Relaxed structures: Fm-3m CaO(100) on P63/mmc ScAl3C3(10-14)

6 cells of CaO(100) on 1 of ScAl3C3(10-14), with [011] along [1-210]; the film is strained by −0.1% and −1.4% in the plane and +0.6% along its normal. The learned potential PET-MAD placed the film on the substrate, for up to three pairs of terminations. DFT then relaxed up to 6 Å on each side of the interface, with the rest of the substrate held and the rest of the film rigid, and the same atoms of each slab alone.

The interface (60 Al, 60 C, 48 Ca, 48 O and 20 Sc atoms), relaxed in r2SCAN+rVV10:
236
Lattice="3.3425 0 0 0 20.3137 0 0 0 56" pbc="T T F"
Al 3.34 19.152 6.97
C 1.669 19.913 7.334
C 1.667 3.205 7.827
Al 0 7.724 7.919
Al 1.668 12.885 8.124
C 3.341 13.98 8.242
Sc 1.67 5.342 8.304
Sc 1.67 15.714 8.258
C 3.341 17.392 8.27
Al 1.668 1.219 8.432
Al 3.339 3.201 8.723
Al 1.67 18.498 8.753
C 1.669 7.73 8.971
C 1.668 11.16 8.972
C 3.34 1.413 9.661
Al 3.34 11.599 9.797
C 3.341 4.949 9.854
Al 1.67 9.492 10.019
Al 0 14.39 10.255
Sc 3.342 7.135 10.646
C 1.671 15.519 10.616
Sc 0 17.276 10.657
C 1.669 18.91 10.705
Al 3.34 20.129 10.843
Al 1.67 4.783 11.056
C 3.342 9.414 11.301
Al 0 2.42 11.356
C 3.341 12.743 11.396
C 1.67 3.118 12.136
C 1.671 6.481 12.219
Al 1.67 13.28 12.174
Al 0 11.093 12.515
Al 1.671 16.042 12.604
C 0 0.353 12.919
Sc 1.671 8.764 12.956
C 0 17.175 12.993
Sc 1.671 18.921 12.956
Al 1.671 1.486 13.307
Al 0 6.436 13.397
Al 1.671 4.236 13.749
C 1.671 11.06 13.712
C 1.671 14.393 13.749
C 0 4.786 14.541
Al 0 14.942 14.541
C 0 8.118 14.578
Al 1.671 12.743 14.893
Al 0 17.692 14.983
Sc 0 0.257 15.334
C 1.671 2.003 15.297
Sc 0 10.414 15.334
C 1.671 18.825 15.371
Al 0 3.136 15.686
Al 1.671 8.085 15.775
Al 0 5.886 16.127
C 0 12.71 16.09
C 0 16.043 16.127
C 1.671 6.436 16.92
Al 1.671 16.593 16.92
C 1.671 9.768 16.957
Al 0 14.393 17.271
Al 1.671 19.342 17.361
C 0 0.161 17.75
Sc 1.671 1.907 17.713
C 0 3.653 17.676
Sc 1.671 12.064 17.713
Al 1.671 4.786 18.064
Al 0 9.735 18.154
Al 1.671 7.536 18.506
C 1.671 14.36 18.468
C 1.671 17.692 18.506
C 0 8.086 19.298
C 0 11.418 19.335
Al 0 18.242 19.298
Al 1.671 16.043 19.65
Al 0 0.678 19.739
C 1.671 1.811 20.128
Sc 0 3.557 20.091
C 1.671 5.303 20.054
Sc 0 13.714 20.091
Al 0 6.436 20.443
Al 1.671 11.385 20.532
C 0 16.01 20.847
Al 0 9.185 20.884
C 0 19.342 20.884
C 1.671 9.736 21.677
C 1.671 13.068 21.714
Al 1.671 19.892 21.677
Al 0 17.693 22.028
Al 1.671 2.328 22.118
C 0 6.953 22.432
C 0 3.461 22.506
Sc 1.671 5.207 22.47
Sc 1.671 15.364 22.47
Al 1.671 8.086 22.821
Al 0 13.035 22.911
C 1.671 17.66 23.225
C 1.671 0.679 23.262
Al 1.671 10.835 23.262
Al 0 1.229 24.055
C 0 11.385 24.055
C 0 14.718 24.092
Al 1.671 19.343 24.407
Al 0 3.978 24.496
Sc 0 6.857 24.848
C 1.671 8.603 24.811
Sc 0 17.014 24.848
C 1.671 5.111 24.885
Al 0.014 9.743 25.186
Al 1.679 14.7 25.334
C 3.326 2.313 25.642
C 3.327 19.254 25.62
Al 0.082 12.519 25.668
Al 1.653 3.011 26.359
C 1.765 13.093 26.532
C 1.619 16.387 26.48
Al 3.329 0.646 26.762
Al 1.65 5.626 26.926
C 3.326 6.882 27.076
Sc 1.644 8.499 27.108
C 0.109 10.284 27.205
Sc 1.698 18.626 27.226
Al 1.815 11.399 27.588
Al 3.247 16.25 27.683
C 1.653 0.427 27.951
C 1.61 3.978 28.009
Al 1.962 14.008 28.306
Al 1.645 2.2 28.967
Al 3.213 7.264 28.999
Al 3.278 4.156 29.094
C 0.327 14.828 29.142
C 2.729 17.806 29.182
Sc 0.094 0.051 29.518
Sc 0.12 10.049 29.508
C 1.63 8.388 29.583
C 2.06 12.005 29.576
C 3.312 2.169 29.899
Al 0.978 16.897 29.888
Al 0.428 13.008 30.1
C 3.095 5.734 30.204
Al 1.413 6.441 30.708
O 0.911 16.739 31.774
O 0.639 13.351 31.948
Ca 2.489 15.065 31.88
O 0.835 20.053 31.883
Ca 2.539 18.507 32.001
Ca 2.554 1.659 32.111
Ca 2.314 11.612 32.238
Ca 2.734 8.341 32.291
O 0.695 10.116 32.338
Ca 2.786 4.704 32.412
O 1.202 6.699 32.481
O 1.054 3.223 32.615
O 2.526 15.098 34.434
Ca 0.882 16.77 34.541
O 2.561 18.396 34.471
O 2.499 11.782 34.631
Ca 0.824 13.404 34.579
Ca 0.906 20.159 34.558
O 2.598 1.413 34.693
Ca 0.976 6.591 34.71
O 2.598 8.368 34.685
Ca 0.879 10.005 34.674
Ca 0.956 3.171 34.757
O 2.652 4.926 34.766
Ca 2.578 1.53 37.046
O 0.907 3.223 37.046
Ca 2.578 4.916 37.046
O 0.907 6.609 37.046
Ca 2.578 8.301 37.046
O 0.907 9.994 37.046
Ca 2.578 11.687 37.046
O 0.907 13.38 37.046
Ca 2.578 15.073 37.046
O 0.907 16.765 37.046
Ca 2.578 18.458 37.046
O 0.907 20.151 37.046
O 2.578 1.53 39.458
Ca 0.907 3.223 39.458
O 2.578 4.916 39.458
Ca 0.907 6.609 39.458
O 2.578 8.301 39.458
Ca 0.907 9.994 39.458
O 2.578 11.687 39.458
Ca 0.907 13.38 39.458
O 2.578 15.073 39.458
Ca 0.907 16.765 39.458
O 2.578 18.458 39.458
Ca 0.907 20.151 39.458
Ca 2.578 1.53 41.869
O 0.907 3.223 41.869
Ca 2.578 4.916 41.869
O 0.907 6.609 41.869
Ca 2.578 8.301 41.869
O 0.907 9.994 41.869
Ca 2.578 11.687 41.869
O 0.907 13.38 41.869
Ca 2.578 15.073 41.869
O 0.907 16.765 41.869
Ca 2.578 18.458 41.869
O 0.907 20.151 41.869
O 2.578 1.53 44.28
Ca 0.907 3.223 44.28
O 2.578 4.916 44.28
Ca 0.907 6.609 44.28
O 2.578 8.301 44.28
Ca 0.907 9.994 44.28
O 2.578 11.687 44.28
Ca 0.907 13.38 44.28
O 2.578 15.073 44.28
Ca 0.907 16.765 44.28
O 2.578 18.458 44.28
Ca 0.907 20.151 44.28
Ca 2.579 1.529 46.679
O 0.906 3.223 46.668
Ca 2.579 4.915 46.679
O 0.906 6.608 46.668
Ca 2.579 8.3 46.679
O 0.906 9.994 46.668
Ca 2.579 11.686 46.679
O 0.906 13.379 46.668
Ca 2.579 15.072 46.679
O 0.906 16.765 46.668
Ca 2.579 18.457 46.679
O 0.906 20.151 46.668
O 2.577 1.527 49.023
O 2.577 4.913 49.023
O 2.577 8.298 49.023
O 2.577 11.684 49.023
O 2.577 15.07 49.023
O 2.577 18.455 49.023
Ca 0.908 3.22 49.056
Ca 0.908 6.606 49.056
Ca 0.908 9.991 49.056
Ca 0.908 13.377 49.056
Ca 0.908 16.762 49.056
Ca 0.908 20.148 49.056

The strained slab of Fm-3m CaO(100) alone (48 Ca and 48 O atoms), relaxed in r2SCAN+rVV10:
96
Lattice="3.3425 0 0 0 20.3137 0 0 0 30.24" pbc="T T F"
Ca 2.587 1.53 6.737
Ca 2.587 4.916 6.737
Ca 2.587 8.301 6.737
Ca 2.587 11.687 6.737
Ca 2.587 15.073 6.737
Ca 2.587 18.458 6.737
O 0.916 3.223 6.76
O 0.916 6.609 6.76
O 0.916 9.994 6.76
O 0.916 13.38 6.76
O 0.916 16.765 6.76
O 0.916 20.151 6.76
O 2.587 1.531 9.098
Ca 0.916 3.223 9.108
O 2.587 4.916 9.098
Ca 0.916 6.609 9.108
O 2.587 8.302 9.098
Ca 0.916 9.995 9.108
O 2.587 11.687 9.098
Ca 0.916 13.38 9.108
O 2.587 15.073 9.098
Ca 0.916 16.766 9.108
O 2.587 18.459 9.098
Ca 0.916 20.151 9.108
Ca 2.587 1.531 11.503
O 0.916 3.224 11.503
Ca 2.587 4.917 11.503
O 0.916 6.61 11.503
Ca 2.587 8.303 11.503
O 0.916 9.995 11.503
Ca 2.587 11.688 11.503
O 0.916 13.381 11.503
Ca 2.587 15.074 11.503
O 0.916 16.767 11.503
Ca 2.587 18.459 11.503
O 0.916 20.152 11.503
O 2.587 1.531 13.915
Ca 0.916 3.224 13.915
O 2.587 4.917 13.915
Ca 0.916 6.61 13.915
O 2.587 8.303 13.915
Ca 0.916 9.995 13.915
O 2.587 11.688 13.915
Ca 0.916 13.381 13.915
O 2.587 15.074 13.915
Ca 0.916 16.767 13.915
O 2.587 18.459 13.915
Ca 0.916 20.152 13.915
Ca 2.587 1.531 16.326
O 0.916 3.224 16.326
Ca 2.587 4.917 16.326
O 0.916 6.61 16.326
Ca 2.587 8.303 16.326
O 0.916 9.995 16.326
Ca 2.587 11.688 16.326
O 0.916 13.381 16.326
Ca 2.587 15.074 16.326
O 0.916 16.767 16.326
Ca 2.587 18.459 16.326
O 0.916 20.152 16.326
O 2.587 1.531 18.737
Ca 0.916 3.224 18.737
O 2.587 4.917 18.737
Ca 0.916 6.61 18.737
O 2.587 8.303 18.737
Ca 0.916 9.995 18.737
O 2.587 11.688 18.737
Ca 0.916 13.381 18.737
O 2.587 15.074 18.737
Ca 0.916 16.767 18.737
O 2.587 18.459 18.737
Ca 0.916 20.152 18.737
Ca 2.588 1.53 21.136
O 0.915 3.224 21.125
Ca 2.588 4.916 21.136
O 0.915 6.609 21.125
Ca 2.588 8.301 21.136
O 0.915 9.995 21.125
Ca 2.588 11.687 21.136
O 0.915 13.381 21.125
Ca 2.588 15.073 21.136
O 0.915 16.766 21.125
Ca 2.588 18.458 21.136
O 0.915 20.152 21.125
O 2.587 1.528 23.48
Ca 0.917 3.221 23.513
O 2.587 4.914 23.48
Ca 0.917 6.607 23.513
O 2.587 8.3 23.48
Ca 0.917 9.992 23.513
O 2.587 11.685 23.48
Ca 0.917 13.378 23.513
O 2.587 15.071 23.48
Ca 0.917 16.764 23.513
O 2.587 18.456 23.48
Ca 0.917 20.149 23.513

The interface (60 Al, 60 C, 48 Ca, 48 O and 20 Sc atoms), relaxed in r2SCAN+rVV10:
236
Lattice="3.3425 0 0 0 20.3137 0 0 0 56" pbc="T T F"
Al 1.667 1.682 6.56
Al 3.341 19.218 7.274
C 1.671 20.152 7.487
C 1.67 3.037 7.934
Al 1.67 12.871 8.465
C 0.001 14.056 8.52
Sc 1.671 15.689 8.536
C 3.342 17.571 8.451
Sc 1.67 5.491 8.723
Al 3.341 3.158 8.911
Al 1.67 18.522 9.044
Al 1.669 1.11 9.109
C 1.669 11.143 9.278
C 1.67 7.477 9.439
C 3.34 1.431 10.043
C 3.342 4.79 10.139
Al 1.671 9.366 10.17
Al 3.341 11.427 10.176
Al 0.001 14.393 10.551
Sc 0.001 7.164 10.866
C 1.671 15.591 10.87
Sc 0 17.291 10.964
C 1.67 18.98 10.957
Al 3.341 20.163 11.23
Al 1.671 4.822 11.388
C 0 9.462 11.547
Al 3.341 2.576 11.628
C 3.342 12.749 11.68
C 1.67 3.128 12.447
Al 1.671 13.224 12.504
C 1.671 6.463 12.56
Al 0 11.093 12.812
Al 1.671 16.042 12.901
C 0 0.353 13.216
Sc 1.671 8.764 13.253
C 0 17.175 13.29
Sc 1.671 18.921 13.253
Al 1.671 1.486 13.605
Al 0 6.436 13.694
Al 1.671 4.236 14.046
C 1.671 11.06 14.009
C 1.671 14.393 14.046
C 0 4.786 14.838
Al 0 14.942 14.838
C 0 8.118 14.876
Al 1.671 12.743 15.19
Al 0 17.692 15.28
Sc 0 0.257 15.631
C 1.671 2.003 15.594
Sc 0 10.414 15.631
C 1.671 18.825 15.668
Al 0 3.136 15.983
Al 1.671 8.085 16.072
Al 0 5.886 16.424
C 0 12.71 16.387
C 0 16.043 16.424
C 1.671 6.436 17.217
Al 1.671 16.593 17.217
C 1.671 9.768 17.254
Al 0 14.393 17.569
Al 1.671 19.342 17.658
C 0 0.161 18.047
Sc 1.671 1.907 18.01
C 0 3.653 17.973
Sc 1.671 12.064 18.01
Al 1.671 4.786 18.361
Al 0 9.735 18.451
Al 1.671 7.536 18.802
C 1.671 14.36 18.765
C 1.671 17.692 18.802
C 0 8.086 19.595
C 0 11.418 19.632
Al 0 18.242 19.595
Al 1.671 16.043 19.947
Al 0 0.678 20.036
C 1.671 1.811 20.425
Sc 0 3.557 20.388
C 1.671 5.303 20.351
Sc 0 13.714 20.388
Al 0 6.436 20.74
Al 1.671 11.385 20.829
C 0 16.01 21.144
Al 0 9.185 21.181
C 0 19.342 21.181
C 1.671 9.736 21.974
C 1.671 13.068 22.011
Al 1.671 19.892 21.974
Al 0 17.693 22.325
Al 1.671 2.328 22.415
C 0 6.953 22.729
C 0 3.461 22.804
Sc 1.671 5.207 22.767
Sc 1.671 15.364 22.767
Al 1.671 8.086 23.118
Al 0 13.035 23.208
C 1.671 17.66 23.522
C 1.671 0.679 23.559
Al 1.671 10.835 23.559
Al 0 1.229 24.352
C 0 11.385 24.352
C 0 14.718 24.389
Al 1.671 19.343 24.704
Al 0 3.978 24.793
Sc 0 6.857 25.145
C 1.671 8.603 25.108
Sc 0 17.014 25.145
C 1.671 5.111 25.182
Al 3.337 9.765 25.502
Al 1.657 14.729 25.624
C 0.013 2.321 25.928
Al 3.306 12.604 25.893
C 3.337 19.286 25.852
Al 1.687 2.84 26.708
C 1.632 13.053 26.777
C 1.623 16.297 26.924
Al 3.323 0.606 27.026
Al 1.731 5.627 27.068
Sc 1.708 8.554 27.442
C 0.06 6.691 27.542
C 3.287 10.189 27.561
Sc 1.626 18.619 27.628
Al 1.572 11.429 27.919
C 1.635 0.634 28.222
C 1.764 4.012 28.24
Al 1.589 14.385 28.282
Al 3.281 16.431 28.258
Al 0.109 4.741 28.832
C 3.321 18.247 29.139
Al 1.616 2.294 29.331
C 3.256 14.715 29.291
Al 0.164 7.366 29.402
Sc 3.217 20.267 29.766
Sc 3.156 10.196 29.938
C 1.812 8.245 30.042
C 1.503 11.763 29.961
Al 3.146 13.022 30.241
C 3.303 2.178 30.447
C 0.26 5.559 30.647
Al 1.963 6.531 31.111
Al 2.842 3.804 31.182
Ca 1.32 15.324 31.577
Ca 1.27 18.336 32.039
O 3.046 13.464 32.06
O 2.972 20.08 32.206
Ca 1.366 1.426 32.416
O 2.95 16.761 32.455
Ca 1.347 11.951 32.559
Ca 1.203 8.796 32.676
O 2.921 10.267 32.66
O 2.335 3.704 32.858
O 2.268 6.821 32.873
Ca 0.678 5.244 33.173
Ca 2.864 16.872 34.81
O 1.091 1.664 34.921
Ca 2.86 20.155 34.922
O 1.184 11.929 34.989
Ca 2.865 13.691 35.026
O 1.185 18.611 34.966
Ca 2.709 3.276 35.128
O 1.081 8.566 35.084
Ca 2.844 10.313 35.08
O 1.191 15.214 35.124
Ca 2.689 6.932 35.201
O 1.052 5.144 35.259
O 2.8 0.033 37.466
Ca 1.129 1.726 37.466
O 2.8 3.419 37.466
Ca 1.129 5.112 37.466
O 2.8 6.804 37.466
Ca 1.129 8.497 37.466
O 2.8 10.19 37.466
Ca 1.129 11.883 37.466
O 2.8 13.576 37.466
Ca 1.129 15.268 37.466
O 2.8 16.961 37.466
Ca 1.129 18.654 37.466
Ca 2.8 0.033 39.877
O 1.129 1.726 39.877
Ca 2.8 3.419 39.877
O 1.129 5.112 39.877
Ca 2.8 6.804 39.877
O 1.129 8.497 39.877
Ca 2.8 10.19 39.877
O 1.129 11.883 39.877
Ca 2.8 13.576 39.877
O 1.129 15.268 39.877
Ca 2.8 16.961 39.877
O 1.129 18.654 39.877
O 2.8 0.033 42.289
Ca 1.129 1.726 42.289
O 2.8 3.419 42.289
Ca 1.129 5.112 42.289
O 2.8 6.804 42.289
Ca 1.129 8.497 42.289
O 2.8 10.19 42.289
Ca 1.129 11.883 42.289
O 2.8 13.576 42.289
Ca 1.129 15.268 42.289
O 2.8 16.961 42.289
Ca 1.129 18.654 42.289
Ca 2.8 0.033 44.7
O 1.129 1.726 44.7
Ca 2.8 3.419 44.7
O 1.129 5.112 44.7
Ca 2.8 6.804 44.7
O 1.129 8.497 44.7
Ca 2.8 10.19 44.7
O 1.129 11.883 44.7
Ca 2.8 13.576 44.7
O 1.129 15.268 44.7
Ca 2.8 16.961 44.7
O 1.129 18.654 44.7
O 2.799 0.033 47.088
Ca 1.129 1.725 47.099
O 2.799 3.419 47.088
Ca 1.129 5.111 47.099
O 2.799 6.804 47.088
Ca 1.129 8.496 47.099
O 2.799 10.19 47.088
Ca 1.129 11.882 47.099
O 2.799 13.575 47.088
Ca 1.129 15.267 47.099
O 2.799 16.961 47.088
Ca 1.129 18.653 47.099
O 1.128 1.723 49.443
O 1.128 5.109 49.443
O 1.128 8.494 49.443
O 1.128 11.88 49.443
O 1.128 15.265 49.443
O 1.128 18.651 49.443
Ca 2.801 0.03 49.476
Ca 2.801 3.416 49.476
Ca 2.801 6.801 49.476
Ca 2.801 10.187 49.476
Ca 2.801 13.573 49.476
Ca 2.801 16.958 49.476

The interface (60 Al, 60 C, 48 Ca, 48 O and 20 Sc atoms), relaxed in r2SCAN+rVV10:
236
Lattice="3.3425 0 0 0 20.3137 0 0 0 56" pbc="T T F"
C 3.339 9.427 6.606
Al 1.667 10.087 7.071
C 1.669 3.228 7.796
Al 3.341 8.043 7.857
Al 1.67 12.947 8.081
C 0 13.977 8.188
Sc 1.669 15.729 8.193
Sc 1.671 5.396 8.343
C 3.341 17.349 8.296
Al 1.669 18.392 8.636
Al 1.668 1.462 8.707
Al 3.34 3.298 8.653
C 1.67 11.134 8.818
C 1.67 7.657 8.935
C 3.339 1.42 9.664
C 3.341 4.954 9.818
Al 3.341 11.53 9.755
Al 1.671 9.433 9.991
Al 3.342 14.395 10.2
Sc 3.342 7.115 10.564
C 1.671 15.491 10.588
Sc 3.342 17.26 10.616
C 1.67 18.95 10.573
Al 3.341 20.102 10.805
Al 1.67 4.79 11.033
C 3.342 9.468 11.192
C 3.341 12.72 11.303
Al 3.341 2.421 11.36
C 1.67 3.114 12.089
Al 1.67 13.3 12.098
C 1.671 6.484 12.18
Al 0 11.093 12.467
Al 1.671 16.042 12.557
C 0 0.353 12.871
Sc 1.671 8.764 12.908
C 0 17.175 12.945
Sc 1.671 18.921 12.908
Al 1.671 1.486 13.26
Al 0 6.436 13.349
Al 1.671 4.236 13.701
C 1.671 11.06 13.664
C 1.671 14.393 13.701
C 0 4.786 14.494
C 0 8.118 14.531
Al 0 14.942 14.494
Al 1.671 12.743 14.845
Al 0 17.692 14.935
C 1.671 2.003 15.25
Sc 0 0.257 15.287
Sc 0 10.414 15.287
C 1.671 18.825 15.324
Al 0 3.136 15.638
Al 1.671 8.085 15.728
C 0 12.71 16.042
Al 0 5.886 16.079
C 0 16.043 16.079
C 1.671 6.436 16.872
C 1.671 9.768 16.909
Al 1.671 16.593 16.872
Al 0 14.393 17.224
Al 1.671 19.342 17.313
C 0 3.653 17.628
C 0 0.161 17.702
Sc 1.671 1.907 17.665
Sc 1.671 12.064 17.665
Al 1.671 4.786 18.017
Al 0 9.735 18.106
C 1.671 14.36 18.421
Al 1.671 7.536 18.458
C 1.671 17.692 18.458
C 0 8.086 19.251
C 0 11.418 19.288
Al 0 18.242 19.251
Al 1.671 16.043 19.602
Al 0 0.678 19.692
Sc 0 3.557 20.043
C 1.671 5.303 20.006
Sc 0 13.714 20.043
C 1.671 1.811 20.081
Al 0 6.436 20.395
Al 1.671 11.385 20.485
Al 0 9.185 20.836
C 0 16.01 20.799
C 0 19.342 20.836
C 1.671 9.736 21.629
Al 1.671 19.892 21.629
C 1.671 13.068 21.666
Al 0 17.693 21.981
Al 1.671 2.328 22.07
Sc 1.671 5.207 22.422
C 0 6.953 22.385
Sc 1.671 15.364 22.422
C 0 3.461 22.459
Al 1.671 8.086 22.773
Al 0 13.035 22.863
C 1.671 0.679 23.215
Al 1.671 10.835 23.215
C 1.671 17.66 23.178
Al 0 1.229 24.008
C 0 11.385 24.008
C 0 14.718 24.044
Al 0 3.978 24.449
Al 1.671 19.343 24.359
C 1.671 5.111 24.837
Sc 0 6.857 24.8
C 1.671 8.603 24.763
Sc 0 17.014 24.8
Al 0 9.729 25.134
Al 1.671 14.639 25.262
C 0 19.373 25.511
C 0 2.354 25.624
Al 0 12.367 25.7
Al 1.671 3.064 26.318
C 1.672 12.994 26.442
C 1.672 16.382 26.378
Al 0 0.705 26.777
Al 1.671 5.706 26.915
Sc 1.672 18.717 27.045
Sc 1.671 8.582 27.147
C 0 10.279 27.142
C 0 6.856 27.192
Al 0 16.253 27.554
Al 1.671 11.343 27.656
C 1.672 0.534 27.977
C 1.671 4.058 28.005
Al 1.672 13.949 28.124
C 0 18.137 28.563
C 0 14.598 28.809
Al 1.671 2.231 29.006
Al 0 4.102 28.975
Al 0 7.384 29.128
Al 1.671 17.772 29.525
Sc 0 0.044 29.62
C 1.671 8.392 29.584
C 1.671 11.89 29.658
Sc 0.001 10.08 29.876
C 0 2.362 29.978
Al 0 13.004 30.11
Al 0 15.873 30.261
C 1.671 16.476 30.799
O 3.337 20 31.687
O 0 13.39 31.95
Ca 1.674 1.78 32.127
O 0.001 10.039 32.075
Ca 1.672 8.162 32.242
Ca 1.672 11.67 32.337
Ca 1.672 4.908 32.61
O 0.001 6.61 32.641
Ca 1.671 18.303 32.554
O 0.002 3.277 32.795
Ca 1.671 15.171 32.756
O 3.342 16.722 33.065
O 1.672 11.707 34.814
O 1.672 8.39 34.943
Ca 0.001 9.959 34.906
O 1.672 1.477 35.016
Ca 0.001 3.209 35.001
O 1.672 4.961 35.027
Ca 0.001 6.622 34.961
O 1.672 18.537 35.05
Ca 0 13.365 35.08
O 1.672 14.957 35.109
Ca 0.001 16.824 35.148
Ca 0.001 20.204 35.051
Ca 1.672 1.54 37.422
O 0.001 3.232 37.422
Ca 1.672 4.925 37.422
O 0.001 6.618 37.422
Ca 1.672 8.311 37.422
O 0.001 10.004 37.422
Ca 1.672 11.696 37.422
O 0.001 13.389 37.422
Ca 1.672 15.082 37.422
O 0.001 16.775 37.422
Ca 1.672 18.468 37.422
O 0.001 20.16 37.422
O 1.672 1.54 39.833
Ca 0.001 3.232 39.833
O 1.672 4.925 39.833
Ca 0.001 6.618 39.833
O 1.672 8.311 39.833
Ca 0.001 10.004 39.833
O 1.672 11.696 39.833
Ca 0.001 13.389 39.833
O 1.672 15.082 39.833
Ca 0.001 16.775 39.833
O 1.672 18.468 39.833
Ca 0.001 20.16 39.833
Ca 1.672 1.54 42.244
O 0.001 3.232 42.244
Ca 1.672 4.925 42.244
O 0.001 6.618 42.244
Ca 1.672 8.311 42.244
O 0.001 10.004 42.244
Ca 1.672 11.696 42.244
O 0.001 13.389 42.244
Ca 1.672 15.082 42.244
O 0.001 16.775 42.244
Ca 1.672 18.468 42.244
O 0.001 20.16 42.244
O 1.672 1.54 44.656
Ca 0.001 3.232 44.656
O 1.672 4.925 44.656
Ca 0.001 6.618 44.656
O 1.672 8.311 44.656
Ca 0.001 10.004 44.656
O 1.672 11.696 44.656
Ca 0.001 13.389 44.656
O 1.672 15.082 44.656
Ca 0.001 16.775 44.656
O 1.672 18.468 44.656
Ca 0.001 20.16 44.656
O 0 3.232 47.043
O 0 6.618 47.043
O 0 10.003 47.043
O 0 13.389 47.043
O 0 16.775 47.043
O 0 20.16 47.043
Ca 1.673 1.538 47.055
Ca 1.673 4.924 47.055
Ca 1.673 8.31 47.055
Ca 1.673 11.695 47.055
Ca 1.673 15.081 47.055
Ca 1.673 18.467 47.055
O 1.671 1.537 49.398
Ca 0.002 3.229 49.432
O 1.671 4.922 49.398
Ca 0.002 6.615 49.432
O 1.671 8.308 49.398
Ca 0.002 10.001 49.432
O 1.671 11.694 49.398
Ca 0.002 13.386 49.432
O 1.671 15.079 49.398
Ca 0.002 16.772 49.432
O 1.671 18.465 49.398
Ca 0.002 20.157 49.432
